Relaxed structures from a DFT study of the gas-phase ligand exchange WOCl4 + Al(C2H5)3 → WO(C2H5)Cl3 + Al(C2H5)2Cl

They can include metastable forms and fragments. Learned potentials proposed many of the starting structures.

A free molecule (2 C, 3 Cl, 5 H, 1 O and 1 W atoms, singlet), relaxed in ωB97X-D3(BJ):
12
pbc="F F F"
W 0.648 -0.055 1.345
C 0.414 0.345 -0.747
H 0.564 1.423 -0.903
H 1.216 -0.185 -1.281
C -0.966 -0.101 -1.234
H -1.119 -1.182 -1.09
H -1.082 0.104 -2.31
H -1.775 0.434 -0.71
Cl 1.079 -2.172 0.597
Cl -0.612 -0.959 3.037
Cl -0.548 1.883 1.553
O 2.181 0.467 1.743

The products' complex (1 Al, 6 C, 4 Cl, 15 H, 1 O and 1 W atoms, singlet), relaxed in ωB97X-D3(BJ):
28
pbc="F F F"
W -0.715 2.377 0.756
Cl 1.274 0.845 1.051
Cl -2.539 3.41 -0.072
Cl 0.89 3.474 -0.466
Cl -0.943 0.853 -1.414
O -0.548 3.144 2.227
Al 0.718 -0.52 -0.728
C 2.181 -0.477 -2.009
H 3.024 -1.05 -1.578
H 1.86 -1.067 -2.889
C 2.657 0.913 -2.452
H 3.468 0.861 -3.198
H 3.034 1.5 -1.599
H 1.837 1.498 -2.898
C -0.054 -2.166 -0.001
H -0.241 -2.072 1.083
H 0.728 -2.944 -0.09
C -1.329 -2.637 -0.719
H -1.166 -2.757 -1.804
H -1.695 -3.605 -0.34
H -2.151 -1.91 -0.608
C -1.565 0.663 1.667
H -2.571 1.146 1.643
H -1.613 -0.2 0.993
C -1.204 0.264 3.088
H -1.205 1.129 3.766
H -1.925 -0.478 3.47
H -0.206 -0.196 3.12

The reactants' complex (1 Al, 6 C, 4 Cl, 15 H, 1 O and 1 W atoms, singlet), relaxed in ωB97X-D3(BJ):
28
pbc="F F F"
W -1.816 -0.294 2.051
Cl 0.634 -0.417 2.135
Cl -4.077 -0.205 1.805
Cl -1.599 1.946 1.716
Cl -1.758 -2.531 1.632
O -1.776 -0.32 3.719
Al 0.472 0.059 -0.124
C 1.111 1.907 -0.31
H 1.623 1.94 -1.292
H 0.291 2.639 -0.386
C 2.096 2.342 0.785
H 2.549 3.328 0.581
H 2.928 1.625 0.899
H 1.601 2.409 1.768
C 1.491 -1.364 -1.002
H 2.558 -1.158 -0.79
H 1.396 -1.235 -2.098
C 1.157 -2.811 -0.617
H 0.118 -3.074 -0.876
H 1.807 -3.547 -1.12
H 1.261 -2.976 0.469
C -1.522 -0.318 -0.503
H -1.364 -1.318 -0.94
H -2.548 -0.403 -0.109
C -1.636 0.738 -1.625
H -2.447 0.483 -2.325
H -1.836 1.738 -1.214
H -0.716 0.816 -2.229
